Relaxed structures: Fm-3m HfO2(110) on Pnma YAlO3(100)

2 cells of HfO2(110) on 1 of YAlO3(100), with [001] along [001]; the film is strained by +3.3% and +2.6% in the plane and −2.5% along its normal. The learned potential PET-MAD placed the film on the substrate, for up to three pairs of terminations. DFT then relaxed up to 6 Å on each side of the interface, with the rest of the substrate held and the rest of the film rigid, and the same atoms of each slab alone.

The interface (14 Al, 22 Hf, 86 O and 14 Y atoms), relaxed in r2SCAN+rVV10:
136
Lattice="5.168 0 0 0 7.3587 0 0 0 50.4" pbc="T T F"
O 3.519 0.122 6.54
O 3.518 3.56 6.538
Y 2.726 5.521 7.192
O 0.43 1.84 7.26
Al 5.046 0.093 7.541
Al 5.045 3.587 7.54
O 4.953 5.519 7.465
Y 2.62 1.843 7.62
O 1.501 3.975 8.498
O 1.502 7.061 8.499
O 4.131 0.306 9.097
O 4.129 3.371 9.095
Y 0.118 5.519 9.808
O 2.152 1.84 9.987
Al 2.581 0.017 10.097
Al 2.581 3.662 10.098
O 3.006 5.519 10.181
Y 5.117 1.84 10.425
O 1.078 4.005 11.22
O 1.078 7.032 11.221
O 3.65 0.322 11.68
O 3.65 3.357 11.68
Y 2.523 5.519 12.501
O 0.429 1.84 12.666
Al 0 0 12.777
Al 0 3.679 12.777
O 4.739 5.519 12.889
Y 2.645 1.84 13.054
O 1.518 4.001 13.875
O 1.518 7.037 13.875
O 4.102 0.322 14.334
O 4.102 3.357 14.334
Y 0.061 5.519 15.155
O 2.155 1.84 15.32
Al 2.584 0 15.432
Al 2.584 3.679 15.432
O 3.013 5.519 15.543
Y 5.107 1.84 15.708
O 1.066 4.001 16.529
O 1.066 7.037 16.529
O 3.65 0.322 16.988
O 3.65 3.357 16.988
Y 2.523 5.519 17.809
O 0.429 1.84 17.974
Al 0 0 18.086
Al 0 3.679 18.086
O 4.739 5.519 18.197
Y 2.645 1.84 18.362
O 1.533 3.997 19.163
O 1.532 7.041 19.163
O 4.104 0.308 19.667
O 4.106 3.372 19.667
Y 0.047 5.519 20.429
O 2.187 1.839 20.636
Al 2.588 3.693 20.773
Al 2.583 7.345 20.769
O 3.01 5.521 20.908
Y 5.115 1.839 21.006
O 1.029 3.971 21.735
O 1.021 7.071 21.734
O 3.588 0.286 22.436
O 3.591 3.39 22.433
Al 0.073 3.741 23.225
Al 0.062 7.293 23.233
O 0.273 1.845 23.268
Y 2.587 5.528 23.307
O 4.761 5.512 23.449
Y 2.537 1.827 23.862
O 1.481 7.226 24.343
O 1.503 3.822 24.36
O 3.112 1.57 25.929
O 2.787 5.55 26.171
O 0.279 5.633 26.313
Hf 1.433 0.017 26.437
O 0.572 1.938 26.366
Hf 1.335 3.915 26.438
Hf 4.117 1.876 27.795
Hf 4.019 5.601 27.829
O 2.619 3.603 27.916
O 2.66 0.048 28.01
O 5.168 0.051 28.025
O 5.109 3.769 28.011
O 3.182 1.877 29.693
O 3.117 5.496 29.697
Hf 1.576 0.056 29.809
O 0.615 1.888 29.75
Hf 1.603 3.727 29.798
O 0.593 5.566 29.781
O 0.249 0.032 31.486
O 2.869 0.033 31.486
Hf 4.143 1.873 31.486
O 0.249 3.711 31.486
O 2.869 3.712 31.486
Hf 4.143 5.553 31.486
Hf 1.559 0.034 33.223
O 0.285 1.872 33.222
O 2.833 1.872 33.223
Hf 1.559 3.713 33.223
O 0.285 5.552 33.222
O 2.833 5.551 33.223
O 0.249 0.032 34.96
O 2.869 0.033 34.959
Hf 4.143 1.873 34.959
O 0.249 3.711 34.96
O 2.869 3.712 34.959
Hf 4.143 5.553 34.959
Hf 1.559 0.034 36.696
O 0.285 1.872 36.696
O 2.833 1.872 36.696
Hf 1.559 3.713 36.696
O 0.285 5.552 36.696
O 2.833 5.551 36.696
O 0.249 0.032 38.433
O 2.869 0.033 38.432
Hf 4.143 1.873 38.433
O 0.249 3.711 38.433
O 2.869 3.712 38.432
Hf 4.143 5.553 38.433
Hf 1.594 0.036 40.057
O 0.649 1.874 40.089
Hf 1.594 3.715 40.057
O 0.649 5.553 40.089
O 3.185 1.87 40.273
O 3.185 5.549 40.273
O 2.344 0.033 42.002
O 2.344 3.712 42.002
O 4.858 0.033 42.08
O 4.858 3.713 42.08
Hf 3.737 1.872 42.313
Hf 3.737 5.551 42.313
Hf 1.089 0.035 43.534
Hf 1.089 3.714 43.534
O 2.405 1.872 43.814
O 2.405 5.551 43.814
O 5.163 1.874 43.858
O 5.163 5.553 43.858

The strained slab of Fm-3m HfO2(110) alone (22 Hf and 44 O atoms), relaxed in r2SCAN+rVV10:
66
Lattice="5.168 0 0 0 7.3587 0 0 0 32" pbc="T T F"
O 5.145 1.883 7.122
O 5.146 5.541 7.121
O 2.387 1.855 7.166
O 2.387 5.567 7.169
Hf 1.092 0.032 7.446
Hf 1.07 3.712 7.447
Hf 3.733 1.871 8.658
Hf 3.735 5.554 8.659
O 4.875 0.033 8.903
O 4.875 3.713 8.92
O 2.367 0.032 8.966
O 2.366 3.709 8.953
O 3.173 1.871 10.702
O 3.17 5.546 10.702
Hf 1.591 0.04 10.9
O 0.64 1.875 10.878
Hf 1.591 3.719 10.895
O 0.639 5.556 10.878
O 0.247 0.034 12.53
O 2.867 0.034 12.529
Hf 4.141 1.875 12.53
O 0.247 3.713 12.53
O 2.867 3.713 12.529
Hf 4.141 5.554 12.53
Hf 1.557 0.035 14.266
O 0.283 1.874 14.266
O 2.831 1.873 14.266
Hf 1.557 3.715 14.266
O 0.283 5.553 14.266
O 2.831 5.553 14.266
O 0.247 0.034 16.003
O 2.867 0.034 16.003
Hf 4.141 1.875 16.003
O 0.247 3.713 16.003
O 2.867 3.713 16.003
Hf 4.141 5.554 16.003
Hf 1.557 0.035 17.739
O 0.283 1.874 17.739
O 2.831 1.873 17.74
Hf 1.557 3.715 17.739
O 0.283 5.553 17.739
O 2.831 5.553 17.74
O 0.247 0.034 19.476
O 2.867 0.034 19.476
Hf 4.141 1.875 19.476
O 0.247 3.713 19.476
O 2.867 3.713 19.476
Hf 4.141 5.554 19.476
Hf 1.591 0.038 21.1
O 0.646 1.875 21.132
Hf 1.591 3.717 21.1
O 0.646 5.555 21.132
O 3.182 1.871 21.316
O 3.182 5.551 21.316
O 2.342 0.035 23.046
O 2.342 3.714 23.046
O 4.855 0.035 23.123
O 4.855 3.714 23.123
Hf 3.735 1.874 23.357
Hf 3.735 5.553 23.357
Hf 1.086 0.037 24.578
Hf 1.086 3.716 24.578
O 2.402 1.873 24.857
O 5.161 1.875 24.901
O 2.402 5.553 24.857
O 5.161 5.555 24.901
